Relaxed structures: P-6m2 NbN(10-10) on P-42m AgIn5Se8(001)

8 cells of NbN(10-10) on 2 of AgIn5Se8(001), with [0001] along [010]; the film is strained by +1.1% and −1.5% in the plane and +0.2% along its normal. The learned potential PET-MAD placed the film on the substrate, for up to three pairs of terminations. DFT then relaxed up to 6 Å on each side of the interface, with the rest of the substrate held and the rest of the film rigid, and the same atoms of each slab alone.

The interface (4 Ag, 20 In, 40 N, 40 Nb and 32 Se atoms), relaxed in r2SCAN+rVV10:
136
Lattice="0 5.8092 0 -11.6184 0 0 0 0 48" pbc="T T F"
Ag -0.003 0.003 6.644
Se -7.252 1.457 6.781
Se -1.731 1.735 6.841
Se -9.887 4.085 6.84
Se -4.375 4.37 6.776
In -8.605 0.021 8.339
In -5.807 2.91 8.283
In -3.013 5.795 8.336
In -11.617 2.909 8.385
Se -10.284 1.287 10.014
Se -4.516 1.35 10.036
Se -7.105 4.465 10.038
Se -1.339 4.527 10.014
In -8.714 2.905 11.348
In -2.905 2.905 11.348
Se -7.115 1.306 12.655
Se -1.306 1.306 12.655
Se -10.313 4.504 12.655
Se -4.504 4.504 12.655
In -8.714 0 14.336
In -2.905 0 14.336
In -5.809 2.905 14.336
In 0 2.905 14.336
Se -10.017 1.601 15.851
Se -4.208 1.601 15.851
Se -7.41 4.208 15.851
Se -1.601 4.208 15.851
Ag -5.809 0 17.214
Ag 0 0 17.214
Se -7.41 1.601 18.578
Se -1.601 1.601 18.578
Se -10.017 4.208 18.578
Se -4.208 4.208 18.578
In -8.714 0 20.093
In -2.905 0 20.093
In -5.809 2.905 20.093
In 0 2.905 20.093
Se -10.313 1.306 21.774
Se -4.504 1.306 21.774
Se -7.115 4.504 21.774
Se -1.306 4.504 21.774
In -8.714 2.905 23.081
In -2.905 2.905 23.081
Se -7.137 1.267 24.372
Se -1.284 1.351 24.389
Se -10.332 4.464 24.386
Se -4.475 4.548 24.372
In -5.807 2.91 25.966
In -8.793 0.024 26.06
In -2.823 5.793 26.065
In -11.617 2.91 26.154
Se -4.104 1.73 27.486
Se -7.518 4.084 27.483
Se -10.182 1.427 27.635
Se -1.437 4.387 27.639
Ag -5.818 0.006 28.214
N -11.604 0.037 30.51
N -8.694 0.034 30.492
N -5.795 0.037 30.493
N -2.895 0.041 30.492
N -11.604 2.942 30.489
N -8.692 2.943 30.514
N -5.795 2.942 30.498
N -2.899 2.941 30.515
Nb -10.155 1.488 31.057
Nb -7.257 1.498 31.112
Nb -4.332 1.5 31.091
Nb -1.435 1.489 31.1
Nb -10.154 4.395 31.1
Nb -7.257 4.386 31.092
Nb -4.333 4.386 31.112
Nb -1.434 4.397 31.057
N -10.152 0.035 32.856
N -7.248 0.039 32.859
N -4.342 0.037 32.859
N -1.438 0.041 32.856
N -10.154 2.945 32.856
N -7.248 2.942 32.863
N -4.342 2.943 32.863
N -1.436 2.939 32.856
Nb -11.603 1.49 33.703
Nb -8.702 1.49 33.706
Nb -5.795 1.49 33.709
Nb -2.889 1.49 33.707
Nb -11.605 4.394 33.703
Nb -8.701 4.395 33.707
Nb -5.795 4.395 33.709
Nb -2.887 4.395 33.706
N -11.603 0.038 35.421
N -8.699 0.038 35.421
N -5.794 0.038 35.421
N -2.889 0.038 35.421
N -11.603 2.942 35.421
N -8.699 2.942 35.421
N -5.794 2.942 35.421
N -2.889 2.942 35.421
Nb -10.155 1.49 36.277
Nb -7.25 1.49 36.277
Nb -4.345 1.49 36.277
Nb -1.441 1.49 36.277
Nb -10.155 4.395 36.277
Nb -7.25 4.395 36.277
Nb -4.345 4.395 36.277
Nb -1.441 4.395 36.277
N -10.157 0.038 37.979
N -7.253 0.038 37.979
N -4.348 0.038 37.979
N -1.444 0.038 37.979
N -10.157 2.942 37.979
N -7.253 2.942 37.979
N -4.348 2.942 37.979
N -1.444 2.942 37.979
Nb -11.61 1.49 38.844
Nb -8.706 1.49 38.844
Nb -5.801 1.49 38.844
Nb -2.896 1.49 38.844
Nb -11.61 4.395 38.844
Nb -8.706 4.395 38.844
Nb -5.801 4.395 38.844
Nb -2.896 4.395 38.844
N -11.61 0.039 40.525
N -8.705 0.039 40.525
N -5.8 0.039 40.525
N -2.896 0.039 40.525
N -11.61 2.943 40.525
N -8.705 2.943 40.525
N -5.8 2.943 40.525
N -2.896 2.943 40.525
Nb -10.156 1.495 41.381
Nb -7.252 1.495 41.381
Nb -4.347 1.495 41.381
Nb -1.442 1.495 41.381
Nb -10.156 4.4 41.381
Nb -7.252 4.4 41.381
Nb -4.347 4.4 41.381
Nb -1.442 4.4 41.381

The strained slab of P-6m2 NbN(10-10) alone (40 N and 40 Nb atoms), relaxed in r2SCAN+rVV10:
80
Lattice="0 5.8092 0 -11.6184 0 0 0 0 24" pbc="T T F"
N -11.601 0.042 6.551
N -8.697 0.042 6.551
N -5.792 0.042 6.551
N -2.887 0.042 6.551
N -11.601 2.946 6.551
N -8.697 2.946 6.551
N -5.792 2.946 6.551
N -2.887 2.946 6.551
Nb -10.149 1.495 7.158
Nb -7.244 1.495 7.158
Nb -4.339 1.495 7.158
Nb -1.435 1.495 7.158
Nb -10.149 4.399 7.158
Nb -7.244 4.399 7.158
Nb -4.339 4.399 7.158
Nb -1.435 4.399 7.158
N -10.149 0.041 8.925
N -7.244 0.041 8.925
N -4.34 0.041 8.925
N -1.435 0.041 8.925
N -10.149 2.946 8.925
N -7.244 2.946 8.925
N -4.34 2.946 8.925
N -1.435 2.946 8.925
Nb -11.601 1.494 9.776
Nb -8.696 1.494 9.776
Nb -5.792 1.494 9.776
Nb -2.887 1.494 9.776
Nb -11.601 4.398 9.776
Nb -8.696 4.398 9.776
Nb -5.792 4.398 9.776
Nb -2.887 4.398 9.776
N -11.6 0.041 11.492
N -8.695 0.041 11.492
N -5.791 0.041 11.492
N -2.886 0.041 11.492
N -11.6 2.946 11.492
N -8.695 2.946 11.492
N -5.791 2.946 11.492
N -2.886 2.946 11.492
Nb -10.151 1.494 12.348
Nb -7.247 1.494 12.348
Nb -4.342 1.494 12.348
Nb -1.438 1.494 12.348
Nb -10.151 4.399 12.348
Nb -7.247 4.399 12.348
Nb -4.342 4.399 12.348
Nb -1.438 4.399 12.348
N -10.154 0.041 14.05
N -7.25 0.041 14.05
N -4.345 0.041 14.05
N -1.44 0.041 14.05
N -10.154 2.946 14.05
N -7.25 2.946 14.05
N -4.345 2.946 14.05
N -1.44 2.946 14.05
Nb -11.607 1.494 14.915
Nb -8.702 1.494 14.915
Nb -5.798 1.494 14.915
Nb -2.893 1.494 14.915
Nb -11.607 4.399 14.915
Nb -8.702 4.399 14.915
Nb -5.798 4.399 14.915
Nb -2.893 4.399 14.915
N -11.606 0.042 16.596
N -8.702 0.042 16.596
N -5.797 0.042 16.596
N -2.893 0.042 16.596
N -11.606 2.947 16.596
N -8.702 2.947 16.596
N -5.797 2.947 16.596
N -2.893 2.947 16.596
Nb -10.153 1.499 17.452
Nb -7.248 1.499 17.452
Nb -4.344 1.499 17.452
Nb -1.439 1.499 17.452
Nb -10.153 4.403 17.452
Nb -7.248 4.403 17.452
Nb -4.344 4.403 17.452
Nb -1.439 4.403 17.452
